Relaxed structures from a DFT study of W at the (21-31) twin boundary in hcp Ru

They can include metastable forms and reference structures, such as a clean host or a free molecule. Learned potentials proposed many of the starting structures, and made any amorphous part.

A periodic cell (Ru167W), relaxed in r2SCAN with the first 24 atoms held:
168
Lattice="8.6692 6.1701 0 -6.474 6.1701 0 0 0 24.8674" pbc="T T T"
Ru -2.416 6.273 0.571
Ru 2.632 6.273 0.571
Ru 7.68 6.273 0.571
Ru -1.919 2.56 0.914
Ru 3.129 2.56 0.914
Ru 1.702 8.73 0.914
Ru -0.534 4.715 1.592
Ru 4.514 4.715 1.592
Ru 3.087 10.885 1.592
Ru 0.551 2.303 1.689
Ru -0.875 8.473 1.689
Ru 4.173 8.473 1.689
Ru -2.361 2.955 23.524
Ru 2.687 2.955 23.524
Ru -3.431 5.287 23.465
Ru 1.617 5.287 23.465
Ru 6.665 5.287 23.465
Ru 1.261 9.125 23.524
Ru 0.234 3.251 24.295
Ru -1.192 9.421 24.295
Ru 3.856 9.421 24.295
Ru -5.105 6.892 24.648
Ru -0.057 6.892 24.648
Ru 4.99 6.892 24.648
Ru -3.019 4.411 2.401
Ru 2.029 4.411 2.401
Ru 0.603 10.581 2.401
Ru -4.118 6.792 2.511
Ru 0.929 6.792 2.51
Ru 5.978 6.792 2.511
Ru -0.164 0.361 3.26
Ru -1.59 6.531 3.26
Ru 3.458 6.53 3.259
Ru -1.249 2.756 3.474
Ru 3.8 2.756 3.477
Ru 2.374 8.926 3.476
Ru 1.27 2.462 4.16
Ru -0.156 8.633 4.159
Ru 4.893 8.633 4.159
Ru -4.868 4.867 4.256
Ru 0.18 4.867 4.256
Ru 5.228 4.866 4.256
Ru -2.345 4.576 4.992
Ru 2.702 4.578 4.992
Ru 1.276 10.747 4.992
Ru -3.412 6.972 5.136
Ru 1.636 6.973 5.135
Ru 6.684 6.972 5.135
Ru 0.536 0.512 5.857
Ru -0.891 6.683 5.856
Ru 4.157 6.682 5.854
Ru -0.54 2.934 6.022
Ru -1.967 9.103 6.019
Ru 3.08 9.103 6.017
Ru 1.991 2.62 6.73
Ru 0.562 8.791 6.732
Ru 5.61 8.79 6.732
Ru -4.143 5.041 6.88
Ru 0.903 5.041 6.878
Ru 5.952 5.039 6.879
Ru -1.623 4.759 7.63
Ru 3.43 4.755 7.628
Ru 2.002 10.925 7.629
Ru -2.674 7.147 7.758
Ru 2.372 7.149 7.754
Ru 7.421 7.147 7.759
Ru -5.208 6.857 8.476
Ru -0.162 6.853 8.48
Ru 4.888 6.852 8.471
Ru 0.171 3.104 8.573
Ru -1.247 9.272 8.595
Ru 3.798 9.27 8.589
Ru -2.324 2.805 9.277
Ru 2.735 2.806 9.273
Ru 1.298 8.976 9.28
Ru -3.459 5.191 9.528
Ru 1.589 5.188 9.524
Ru 6.636 5.183 9.527
Ru -0.946 4.908 10.271
Ru 4.103 4.897 10.267
Ru 3.068 7.286 10.343
Ru 2.679 11.074 10.257
Ru -0.564 1.12 10.355
Ru -1.986 7.299 10.366
Ru 5.602 7.048 11.025
Ru -4.492 7.058 11.033
Ru 0.564 7.064 11.022
Ru 0.894 3.231 11.051
Ru -0.507 9.39 11.088
Ru 4.531 9.399 11.067
Ru -1.705 2.902 11.879
Ru 3.339 2.93 11.874
Ru 1.959 9.089 11.862
Ru 7.301 5.449 12.208
Ru -2.81 5.455 12.217
Ru 2.251 5.471 12.204
Ru -5.476 6.045 13.01
Ru -0.43 6.033 13.017
Ru 4.624 6.053 13.02
Ru -0.903 9.764 13.346
Ru 4.141 9.759 13.345
W 0.577 3.605 13.372
Ru -0.902 1.424 14.015
Ru -2.312 7.629 14.039
Ru 2.744 7.622 14.029
Ru -1.95 3.878 14.117
Ru 3.119 3.885 14.137
Ru 1.665 10.037 14.124
Ru 1.615 1.74 14.85
Ru 0.178 7.929 14.84
Ru 5.225 7.923 14.845
Ru -3.765 5.539 14.945
Ru 6.329 5.538 14.96
Ru 1.289 5.559 14.976
Ru -1.249 5.812 15.696
Ru 3.802 5.818 15.713
Ru 2.37 11.981 15.697
Ru -0.161 3.424 15.92
Ru -1.582 9.586 15.931
Ru 3.455 9.587 15.918
Ru -2.686 3.707 16.596
Ru 2.364 3.708 16.593
Ru 0.936 9.881 16.602
Ru -3.015 7.472 16.707
Ru 2.026 7.484 16.706
Ru 7.072 7.475 16.694
Ru 0.926 1.595 17.437
Ru -0.498 7.766 17.437
Ru 4.552 7.769 17.437
Ru -4.479 5.368 17.576
Ru 0.565 5.369 17.58
Ru 5.615 5.37 17.585
Ru -1.958 5.657 18.301
Ru 3.088 5.662 18.301
Ru 1.664 11.83 18.296
Ru -0.883 3.239 18.467
Ru 4.165 3.24 18.462
Ru 2.74 9.409 18.46
Ru -3.415 3.552 19.173
Ru 1.633 3.551 19.174
Ru 0.208 9.722 19.175
Ru -3.757 7.304 19.323
Ru 1.291 7.305 19.326
Ru 6.339 7.305 19.323
Ru 0.19 1.418 20.073
Ru -1.236 7.589 20.072
Ru 3.811 7.588 20.072
Ru -5.23 5.198 20.199
Ru -0.182 5.197 20.202
Ru 4.864 5.196 20.201
Ru -2.699 5.492 20.916
Ru 2.349 5.492 20.918
Ru 7.397 5.491 20.916
Ru -1.611 3.074 21.034
Ru 3.436 3.075 21.037
Ru 2.01 9.244 21.037
Ru 0.886 3.371 21.721
Ru -0.541 9.541 21.721
Ru 4.507 9.542 21.72
Ru -4.454 7.16 21.971
Ru 0.594 7.161 21.972
Ru 5.642 7.161 21.971
Ru -0.498 1.277 22.7
Ru -1.924 7.446 22.701
Ru 3.125 7.447 22.701
Ru -0.887 5.06 22.8
Ru 4.161 5.06 22.8
Ru 2.735 11.23 22.799

A periodic cell (Ru167W), relaxed in r2SCAN with the first 24 atoms held:
168
Lattice="8.6692 6.1701 0 -6.474 6.1701 0 0 0 24.8674" pbc="T T T"
Ru -2.416 6.273 0.571
Ru 2.632 6.273 0.571
Ru 7.68 6.273 0.571
Ru -1.919 2.56 0.914
Ru 3.129 2.56 0.914
Ru 1.702 8.73 0.914
Ru -0.534 4.715 1.592
Ru 4.514 4.715 1.592
Ru 3.087 10.885 1.592
Ru 0.551 2.303 1.689
Ru -0.875 8.473 1.689
Ru 4.173 8.473 1.689
Ru -2.361 2.955 23.524
Ru 2.687 2.955 23.524
Ru -3.431 5.287 23.465
Ru 1.617 5.287 23.465
Ru 6.665 5.287 23.465
Ru 1.261 9.125 23.524
Ru 0.234 3.251 24.295
Ru -1.192 9.421 24.295
Ru 3.856 9.421 24.295
Ru -5.105 6.892 24.648
Ru -0.057 6.892 24.648
Ru 4.99 6.892 24.648
Ru -3.017 4.411 2.4
Ru 2.033 4.411 2.401
Ru 0.604 10.58 2.402
Ru -4.115 6.79 2.509
Ru 0.933 6.791 2.512
Ru 5.981 6.791 2.512
Ru -0.16 0.359 3.26
Ru -1.585 6.529 3.26
Ru 3.462 6.53 3.259
Ru -1.247 2.753 3.475
Ru 3.804 2.754 3.479
Ru 2.377 8.925 3.477
Ru 1.275 2.459 4.151
Ru -0.149 8.631 4.161
Ru 4.897 8.627 4.164
Ru -4.861 4.865 4.26
Ru 0.187 4.861 4.255
Ru 5.233 4.865 4.259
Ru -2.337 4.574 4.993
Ru 2.709 4.574 4.997
Ru 1.283 10.744 4.992
Ru -3.403 6.97 5.137
Ru 1.644 6.971 5.139
Ru 6.696 6.973 5.139
Ru 0.545 0.509 5.861
Ru -0.876 6.678 5.853
Ru 4.17 6.688 5.853
Ru -0.53 2.928 6.022
Ru -1.955 9.098 6.024
Ru 3.091 9.102 6.019
Ru 2 2.625 6.731
Ru 0.579 8.788 6.73
Ru 5.62 8.787 6.736
Ru -4.133 5.035 6.883
Ru 0.914 5.038 6.885
Ru 5.961 5.037 6.879
Ru -1.606 4.751 7.636
Ru 3.437 4.761 7.621
Ru 2.01 10.913 7.63
Ru -2.659 7.135 7.757
Ru 2.382 7.146 7.764
Ru 7.43 7.141 7.764
Ru -5.203 6.835 8.486
Ru 4.899 6.847 8.484
Ru -0.157 6.856 8.481
Ru 0.179 3.096 8.594
Ru -1.227 9.275 8.598
Ru 3.811 9.266 8.598
Ru -2.316 2.804 9.288
W 2.759 2.801 9.268
Ru 1.321 8.968 9.293
Ru -3.442 5.183 9.537
Ru 1.601 5.191 9.531
Ru 6.653 5.18 9.535
Ru -0.912 4.872 10.252
Ru 4.128 4.911 10.292
Ru 2.693 11.066 10.264
Ru -0.535 1.115 10.366
Ru -1.954 7.271 10.381
Ru 3.086 7.286 10.365
Ru -4.477 7.041 11.033
Ru 0.589 7.057 11.038
Ru 5.628 7.061 11.031
Ru 0.938 3.204 11.107
Ru -0.494 9.389 11.098
Ru 4.554 9.397 11.092
Ru -1.671 2.919 11.867
Ru 3.385 2.916 11.875
Ru 1.963 9.094 11.866
Ru -2.794 5.443 12.219
Ru 2.251 5.449 12.22
Ru 7.298 5.455 12.217
Ru -5.489 6.063 13.022
Ru -0.439 6.075 13.005
Ru 4.612 6.072 13.01
Ru 0.488 3.627 13.361
Ru -0.927 9.787 13.354
Ru 4.121 9.781 13.355
Ru -0.891 1.463 14.031
Ru -2.313 7.629 14.039
Ru 2.731 7.629 14.031
Ru -1.976 3.872 14.13
Ru 3.072 3.878 14.129
Ru 1.648 10.045 14.125
Ru 1.594 1.763 14.84
Ru 0.168 7.936 14.842
Ru 5.213 7.934 14.844
Ru -3.782 5.553 14.954
Ru 1.264 5.559 14.954
Ru 6.313 5.556 14.952
Ru -1.265 5.816 15.702
Ru 3.782 5.816 15.703
Ru 2.357 11.987 15.698
Ru -0.179 3.42 15.915
Ru -1.605 9.59 15.916
Ru 3.441 9.59 15.918
Ru -2.7 3.715 16.601
Ru 2.347 3.716 16.598
Ru 0.921 9.886 16.598
Ru -3.036 7.481 16.698
Ru 2.011 7.481 16.698
Ru 7.06 7.48 16.699
Ru 0.915 1.601 17.432
Ru -0.512 7.771 17.433
Ru 4.535 7.771 17.434
Ru -4.495 5.374 17.578
Ru 0.552 5.374 17.579
Ru 5.601 5.375 17.578
Ru -1.97 5.664 18.296
Ru 3.078 5.664 18.296
Ru 1.652 11.834 18.297
Ru -0.891 3.244 18.463
Ru 4.155 3.244 18.461
Ru 2.729 9.415 18.462
Ru -3.423 3.555 19.172
Ru 1.624 3.555 19.172
Ru 0.198 9.726 19.172
Ru -3.766 7.308 19.321
Ru 1.282 7.308 19.32
Ru 6.33 7.308 19.32
Ru 0.182 1.421 20.071
Ru -1.245 7.592 20.071
Ru 3.803 7.592 20.071
Ru -5.238 5.199 20.199
Ru -0.19 5.2 20.198
Ru 4.857 5.199 20.198
Ru -2.705 5.493 20.916
Ru 2.343 5.493 20.916
Ru 7.39 5.494 20.915
Ru -1.618 3.076 21.035
Ru 3.43 3.076 21.035
Ru 2.004 9.246 21.035
Ru 0.881 3.373 21.72
Ru -0.546 9.542 21.72
Ru 4.502 9.543 21.72
Ru -4.458 7.162 21.971
Ru 0.59 7.162 21.971
Ru 5.637 7.162 21.971
Ru -0.501 1.277 22.699
Ru -1.926 7.447 22.7
Ru 3.122 7.447 22.7
Ru -0.889 5.061 22.799
Ru 4.16 5.061 22.799
Ru 2.733 11.231 22.798

A slab (Ru167W, net moment 8.7 μB), relaxed in r2SCAN with the first 24 atoms held:
168
Lattice="8.6692 6.1701 0 -6.474 6.1701 0 0 0 36.56" pbc="T T F"
Ru -3.426 5.297 16.71
Ru 1.621 5.297 16.71
Ru 6.669 5.297 16.71
Ru -2.357 2.965 16.772
Ru 2.691 2.965 16.772
Ru 1.265 9.135 16.772
Ru 0.242 3.263 17.549
Ru -1.184 9.433 17.549
Ru 3.864 9.433 17.549
Ru -5.107 6.9 17.895
Ru -0.059 6.9 17.895
Ru 4.989 6.9 17.895
Ru -2.416 6.271 18.692
Ru 2.632 6.271 18.692
Ru 7.679 6.271 18.692
Ru -1.924 2.556 19.03
Ru 3.123 2.556 19.03
Ru 1.697 8.726 19.03
Ru -0.541 4.71 19.712
Ru 4.506 4.71 19.712
Ru 3.08 10.88 19.712
Ru 0.541 2.297 19.809
Ru -0.885 8.467 19.809
Ru 4.162 8.467 19.809
Ru -5.607 5.982 6.497
Ru -0.56 5.982 6.497
Ru 4.488 5.982 6.497
Ru 0.576 3.576 6.624
Ru -0.851 9.746 6.624
Ru 4.197 9.746 6.624
Ru -1.929 3.941 7.256
Ru 3.119 3.941 7.256
Ru 1.692 10.111 7.256
Ru -0.891 1.531 7.421
Ru -2.317 7.701 7.421
Ru 2.73 7.701 7.421
Ru 1.646 1.752 8.11
Ru 0.22 7.923 8.11
Ru 5.268 7.923 8.11
Ru -3.785 5.565 8.199
Ru 1.263 5.565 8.199
Ru 6.31 5.565 8.199
Ru -1.262 5.819 8.944
Ru 3.785 5.819 8.944
Ru 2.359 11.989 8.944
Ru -0.165 3.411 9.081
Ru -1.591 9.581 9.081
Ru 3.457 9.581 9.081
Ru -2.7 3.725 9.815
Ru 2.347 3.725 9.815
Ru 0.921 9.895 9.815
Ru -3.04 7.487 9.979
Ru 2.008 7.486 9.979
Ru 7.055 7.486 9.979
Ru 0.909 1.616 10.702
Ru -0.517 7.786 10.702
Ru 4.53 7.786 10.702
Ru -4.491 5.386 10.828
Ru 0.557 5.386 10.828
Ru 5.604 5.386 10.828
Ru -1.967 5.671 11.559
Ru 3.081 5.671 11.559
Ru 1.655 11.841 11.559
Ru -0.89 3.261 11.707
Ru 4.158 3.261 11.707
Ru 2.732 9.431 11.707
Ru -3.419 3.568 12.402
Ru 1.629 3.568 12.402
Ru 0.202 9.738 12.402
Ru -3.765 7.316 12.572
Ru 1.283 7.316 12.572
Ru 6.331 7.316 12.572
Ru 0.184 1.429 13.315
Ru -1.242 7.599 13.315
Ru 3.806 7.599 13.315
Ru -5.232 5.206 13.444
Ru -0.184 5.205 13.444
Ru 4.863 5.205 13.444
Ru -2.7 5.505 14.168
Ru 2.348 5.504 14.168
Ru 7.395 5.505 14.168
Ru -1.617 3.084 14.281
Ru 3.431 3.084 14.281
Ru 2.004 9.255 14.281
Ru 0.882 3.382 14.972
Ru -0.545 9.552 14.972
Ru 4.503 9.553 14.972
Ru -4.456 7.173 15.223
Ru 0.592 7.173 15.223
Ru 5.639 7.173 15.223
Ru -0.496 1.285 15.956
Ru -0.884 5.07 16.049
Ru 4.163 5.07 16.049
Ru -1.922 7.455 15.956
Ru 3.126 7.455 15.956
Ru 2.737 11.24 16.049
Ru -3.025 4.408 20.517
Ru 2.024 4.408 20.518
Ru 0.596 10.577 20.517
Ru -4.125 6.786 20.625
Ru 0.923 6.786 20.627
Ru 5.971 6.785 20.627
Ru -0.17 0.356 21.377
Ru -1.595 6.525 21.377
Ru 3.452 6.526 21.375
Ru -1.255 2.748 21.591
Ru 3.794 2.749 21.594
Ru 2.367 8.92 21.592
Ru 1.265 2.452 22.275
Ru -0.16 8.625 22.278
Ru 4.887 8.623 22.28
Ru -4.868 4.863 22.372
Ru 0.18 4.86 22.368
Ru 5.225 4.863 22.371
Ru -2.345 4.566 23.111
Ru 2.702 4.566 23.115
Ru 1.275 10.736 23.109
Ru -3.409 6.968 23.262
Ru 1.636 6.969 23.263
Ru 6.688 6.971 23.262
Ru 0.539 0.504 23.985
Ru -0.879 6.671 23.978
Ru 4.162 6.681 23.98
Ru 3.084 9.097 24.149
Ru -0.54 2.923 24.153
Ru -1.965 9.094 24.157
Ru 1.99 2.63 24.85
Ru 0.569 8.794 24.855
Ru 5.609 8.794 24.86
Ru -4.138 5.031 24.993
Ru 0.908 5.031 24.994
Ru 5.954 5.03 24.989
Ru -1.613 4.744 25.735
Ru 3.429 4.749 25.724
Ru 1.999 10.903 25.725
Ru -2.685 7.146 25.864
Ru 2.361 7.147 25.866
Ru 7.408 7.145 25.864
Ru -5.212 6.834 26.594
Ru 4.887 6.845 26.585
Ru -0.176 6.857 26.584
Ru 0.173 3.082 26.743
Ru 3.799 9.257 26.744
Ru -1.237 9.262 26.752
Ru -2.346 2.776 27.484
W 2.708 2.772 27.497
Ru 1.296 8.942 27.487
Ru -3.432 5.182 27.625
Ru 1.619 5.187 27.62
Ru 6.665 5.181 27.616
Ru -0.895 4.911 28.353
Ru 4.146 4.928 28.386
Ru 2.712 11.096 28.354
Ru -0.523 1.119 28.456
Ru -1.931 7.271 28.478
Ru 3.099 7.289 28.451
Ru 5.616 7.069 29.15
Ru -4.493 7.04 29.162
Ru 0.58 7.062 29.151
Ru 0.947 3.292 29.332
Ru -0.471 9.474 29.307
Ru 4.566 9.473 29.304
Ru -1.624 2.931 29.942
Ru 2.026 9.114 29.945
Ru 3.467 2.95 29.958
Ru -2.702 5.336 30.072
Ru 7.374 5.347 30.064
Ru 2.317 5.355 30.073

A slab (Ru167W, net moment 9 μB), relaxed in r2SCAN with the first 24 atoms held:
168
Lattice="8.6692 6.1701 0 -6.474 6.1701 0 0 0 36.56" pbc="T T F"
Ru -3.426 5.297 16.71
Ru 1.621 5.297 16.71
Ru 6.669 5.297 16.71
Ru -2.357 2.965 16.772
Ru 2.691 2.965 16.772
Ru 1.265 9.135 16.772
Ru 0.242 3.263 17.549
Ru -1.184 9.433 17.549
Ru 3.864 9.433 17.549
Ru -5.107 6.9 17.895
Ru -0.059 6.9 17.895
Ru 4.989 6.9 17.895
Ru -2.416 6.271 18.692
Ru 2.632 6.271 18.692
Ru 7.679 6.271 18.692
Ru -1.924 2.556 19.03
Ru 3.123 2.556 19.03
Ru 1.697 8.726 19.03
Ru -0.541 4.71 19.712
Ru 4.506 4.71 19.712
Ru 3.08 10.88 19.712
Ru 0.541 2.297 19.809
Ru -0.885 8.467 19.809
Ru 4.162 8.467 19.809
Ru -5.607 5.982 6.497
Ru -0.56 5.982 6.497
Ru 4.488 5.982 6.497
Ru 0.575 3.576 6.624
Ru -0.851 9.746 6.624
Ru 4.197 9.746 6.624
Ru -1.929 3.941 7.256
Ru 3.119 3.941 7.256
Ru 1.692 10.111 7.256
Ru -0.891 1.531 7.421
Ru -2.317 7.701 7.421
Ru 2.73 7.701 7.42
Ru 1.646 1.753 8.11
Ru 0.22 7.923 8.11
Ru 5.267 7.923 8.11
Ru -3.785 5.565 8.199
Ru 1.263 5.565 8.199
Ru 6.31 5.565 8.199
Ru -1.263 5.819 8.944
Ru 3.785 5.819 8.944
Ru 2.359 11.989 8.944
Ru -0.165 3.411 9.081
Ru -1.591 9.581 9.081
Ru 3.457 9.581 9.081
Ru -2.7 3.725 9.815
Ru 2.347 3.725 9.815
Ru 0.921 9.895 9.815
Ru -3.04 7.487 9.979
Ru 2.008 7.487 9.979
Ru 7.055 7.487 9.979
Ru 0.909 1.616 10.702
Ru -0.517 7.786 10.702
Ru 4.53 7.786 10.702
Ru -4.491 5.386 10.828
Ru 0.556 5.386 10.828
Ru 5.604 5.386 10.828
Ru -1.967 5.671 11.559
Ru 3.081 5.671 11.559
Ru 1.655 11.841 11.559
Ru -0.89 3.261 11.707
Ru 4.158 3.261 11.707
Ru 2.732 9.431 11.707
Ru -3.419 3.569 12.402
Ru 1.629 3.568 12.402
Ru 0.202 9.739 12.402
Ru -3.765 7.316 12.572
Ru 1.283 7.316 12.572
Ru 6.331 7.316 12.572
Ru 0.184 1.429 13.315
Ru -1.242 7.6 13.315
Ru 3.806 7.6 13.315
Ru -5.232 5.206 13.444
Ru -0.184 5.206 13.444
Ru 4.863 5.206 13.444
Ru -2.7 5.505 14.168
Ru 2.348 5.505 14.168
Ru 7.395 5.505 14.168
Ru -1.617 3.084 14.281
Ru 3.43 3.084 14.281
Ru 2.004 9.255 14.281
Ru 0.881 3.383 14.972
Ru -0.545 9.553 14.972
Ru 4.503 9.553 14.972
Ru -4.456 7.173 15.224
Ru 0.592 7.173 15.223
Ru 5.639 7.173 15.224
Ru -0.496 1.285 15.956
Ru -0.884 5.07 16.049
Ru 4.163 5.07 16.049
Ru -1.922 7.455 15.956
Ru 3.125 7.455 15.956
Ru 2.737 11.24 16.049
Ru -3.025 4.407 20.52
Ru 2.024 4.407 20.517
Ru 0.597 10.577 20.517
Ru -4.125 6.787 20.626
Ru 0.923 6.786 20.626
Ru 5.97 6.785 20.627
Ru -0.169 0.355 21.378
Ru -1.597 6.526 21.375
Ru 3.452 6.525 21.38
Ru -1.254 2.749 21.591
Ru 3.795 2.749 21.594
Ru 2.369 8.919 21.592
Ru 1.266 2.455 22.279
Ru -0.16 8.622 22.279
Ru 4.889 8.626 22.276
Ru -4.87 4.861 22.372
Ru 0.179 4.864 22.368
Ru 5.226 4.86 22.371
Ru -2.345 4.566 23.111
Ru 2.703 4.565 23.114
Ru 1.276 10.738 23.108
Ru -3.411 6.97 23.262
Ru 1.636 6.968 23.264
Ru 6.683 6.968 23.257
Ru 0.536 0.504 23.982
Ru -0.888 6.675 23.985
Ru 4.16 6.674 23.984
Ru 3.085 9.101 24.149
Ru -0.54 2.925 24.155
Ru -1.963 9.086 24.153
Ru 1.987 2.625 24.86
Ru 0.563 8.797 24.863
Ru 5.61 8.793 24.86
Ru -4.138 5.031 24.991
Ru 0.899 5.021 24.984
Ru 5.968 5.035 24.994
Ru -1.612 4.74 25.733
Ru 3.436 4.746 25.731
Ru 2.006 10.909 25.731
Ru -2.689 7.14 25.858
Ru 7.407 7.14 25.862
Ru 2.367 7.16 25.87
Ru -5.207 6.846 26.583
Ru -0.163 6.849 26.585
Ru 4.884 6.843 26.584
Ru 0.175 3.08 26.739
Ru 3.8 9.257 26.747
Ru -1.258 9.266 26.756
Ru -2.332 2.777 27.482
Ru 2.711 2.764 27.486
Ru 1.287 8.941 27.485
Ru -3.436 5.185 27.612
W 1.613 5.187 27.642
Ru 6.67 5.179 27.61
Ru -0.522 1.112 28.446
Ru -0.927 4.92 28.361
Ru 4.154 4.924 28.374
Ru 2.718 11.097 28.357
Ru -1.934 7.28 28.456
Ru 3.107 7.301 28.457
Ru -4.48 7.052 29.145
Ru 5.619 7.064 29.143
Ru 0.558 7.07 29.171
Ru 0.961 3.285 29.334
Ru -0.467 9.473 29.306
Ru 4.566 9.478 29.314
Ru -1.59 2.941 29.94
Ru 3.446 2.932 29.939
Ru 2.031 9.12 29.954
Ru -2.756 5.337 30.078
Ru 2.337 5.34 30.085
Ru 7.368 5.351 30.065

A slab (Ru167W, net moment 8.9 μB), relaxed in r2SCAN with the first 24 atoms held:
168
Lattice="8.6692 6.1701 0 -6.474 6.1701 0 0 0 36.56" pbc="T T F"
Ru -3.426 5.297 16.71
Ru 1.621 5.297 16.71
Ru 6.669 5.297 16.71
Ru -2.357 2.965 16.772
Ru 2.691 2.965 16.772
Ru 1.265 9.135 16.772
Ru 0.242 3.263 17.549
Ru -1.184 9.433 17.549
Ru 3.864 9.433 17.549
Ru -5.107 6.9 17.895
Ru -0.059 6.9 17.895
Ru 4.989 6.9 17.895
Ru -2.416 6.271 18.692
Ru 2.632 6.271 18.692
Ru 7.679 6.271 18.692
Ru -1.924 2.556 19.03
Ru 3.123 2.556 19.03
Ru 1.697 8.726 19.03
Ru -0.541 4.71 19.712
Ru 4.506 4.71 19.712
Ru 3.08 10.88 19.712
Ru 0.541 2.297 19.809
Ru -0.885 8.467 19.809
Ru 4.162 8.467 19.809
Ru -5.607 5.982 6.497
Ru -0.56 5.982 6.497
Ru 4.488 5.982 6.497
Ru 0.575 3.576 6.624
Ru -0.851 9.746 6.624
Ru 4.197 9.746 6.624
Ru -1.929 3.941 7.256
Ru 3.119 3.941 7.256
Ru 1.692 10.111 7.256
Ru -0.891 1.531 7.421
Ru -2.317 7.701 7.421
Ru 2.73 7.701 7.421
Ru 1.646 1.752 8.11
Ru 0.22 7.923 8.11
Ru 5.267 7.923 8.11
Ru -3.785 5.565 8.199
Ru 1.263 5.565 8.199
Ru 6.31 5.565 8.199
Ru -1.263 5.819 8.944
Ru 3.785 5.819 8.944
Ru 2.359 11.989 8.944
Ru -0.165 3.411 9.081
Ru -1.591 9.581 9.081
Ru 3.457 9.581 9.081
Ru -2.7 3.725 9.815
Ru 2.347 3.725 9.815
Ru 0.921 9.895 9.815
Ru -3.04 7.486 9.979
Ru 2.008 7.486 9.979
Ru 7.055 7.486 9.979
Ru 0.909 1.616 10.702
Ru -0.517 7.786 10.702
Ru 4.53 7.786 10.702
Ru -4.491 5.386 10.828
Ru 0.556 5.386 10.828
Ru 5.604 5.386 10.828
Ru -1.967 5.671 11.559
Ru 3.081 5.671 11.559
Ru 1.655 11.841 11.559
Ru -0.89 3.261 11.707
Ru 4.158 3.26 11.707
Ru 2.732 9.431 11.707
Ru -3.419 3.568 12.402
Ru 1.629 3.568 12.402
Ru 0.202 9.738 12.402
Ru -3.765 7.316 12.572
Ru 1.283 7.316 12.572
Ru 6.331 7.316 12.572
Ru 0.184 1.429 13.315
Ru -1.242 7.599 13.315
Ru 3.806 7.599 13.315
Ru -5.232 5.205 13.444
Ru -0.184 5.205 13.444
Ru 4.863 5.205 13.444
Ru -2.7 5.505 14.168
Ru 2.348 5.504 14.168
Ru 7.395 5.505 14.168
Ru -1.617 3.084 14.281
Ru 3.431 3.084 14.281
Ru 2.004 9.254 14.281
Ru 0.882 3.382 14.972
Ru -0.545 9.552 14.972
Ru 4.503 9.552 14.972
Ru -4.456 7.173 15.224
Ru 0.591 7.173 15.223
Ru 5.639 7.173 15.223
Ru -0.497 1.285 15.956
Ru -0.884 5.069 16.049
Ru 4.163 5.07 16.049
Ru -1.922 7.455 15.957
Ru 3.125 7.455 15.956
Ru 2.737 11.24 16.049
Ru -3.024 4.407 20.523
Ru 2.023 4.407 20.519
Ru 0.598 10.577 20.519
Ru -4.126 6.786 20.628
Ru 0.923 6.786 20.626
Ru 5.97 6.785 20.627
Ru -0.169 0.356 21.378
Ru -1.595 6.526 21.375
Ru 3.451 6.526 21.377
Ru -1.253 2.747 21.591
Ru 3.795 2.75 21.592
Ru 2.368 8.918 21.594
Ru 1.267 2.455 22.277
Ru -0.159 8.626 22.276
Ru 4.887 8.624 22.277
Ru -4.872 4.862 22.369
Ru 0.178 4.862 22.371
Ru 5.226 4.864 22.371
Ru -2.347 4.564 23.105
Ru 2.703 4.567 23.113
Ru 1.275 10.735 23.114
Ru -3.409 6.966 23.257
Ru 1.636 6.968 23.261
Ru 6.684 6.968 23.263
Ru 0.539 0.505 23.982
Ru -0.887 6.673 23.984
Ru 4.159 6.673 23.981
Ru -0.538 2.927 24.152
Ru -1.966 9.096 24.154
Ru 3.085 9.098 24.154
Ru 1.995 2.621 24.854
Ru 0.565 8.795 24.862
Ru 5.611 8.794 24.865
Ru -4.136 5.03 24.992
Ru 0.909 5.029 24.995
Ru 5.96 5.033 24.989
Ru -1.609 4.749 25.728
Ru 3.438 4.744 25.728
Ru 2.008 10.913 25.731
Ru -2.683 7.147 25.862
Ru 2.362 7.143 25.863
Ru 7.411 7.146 25.865
Ru -5.208 6.848 26.582
Ru -0.168 6.849 26.575
Ru 4.885 6.838 26.583
Ru 0.185 3.074 26.738
Ru 3.796 9.252 26.748
Ru -1.25 9.259 26.753
Ru -2.339 2.773 27.49
Ru 2.695 2.78 27.476
Ru 1.286 8.948 27.483
Ru -3.438 5.175 27.613
Ru 1.629 5.185 27.617
Ru 6.661 5.181 27.613
W -0.921 4.91 28.428
Ru 4.142 4.921 28.374
Ru -1.958 7.296 28.443
Ru 2.709 11.106 28.362
Ru -0.524 1.123 28.456
Ru 3.095 7.285 28.452
Ru -4.464 7.033 29.132
Ru 5.6 7.051 29.138
Ru 0.573 7.081 29.151
Ru 0.942 3.276 29.317
Ru -0.484 9.476 29.308
Ru 4.571 9.473 29.305
Ru 3.456 2.939 29.944
Ru 2.034 9.126 29.942
Ru -1.607 2.926 29.967
Ru -2.735 5.342 30.098
Ru 2.279 5.339 30.068
Ru 7.372 5.349 30.065
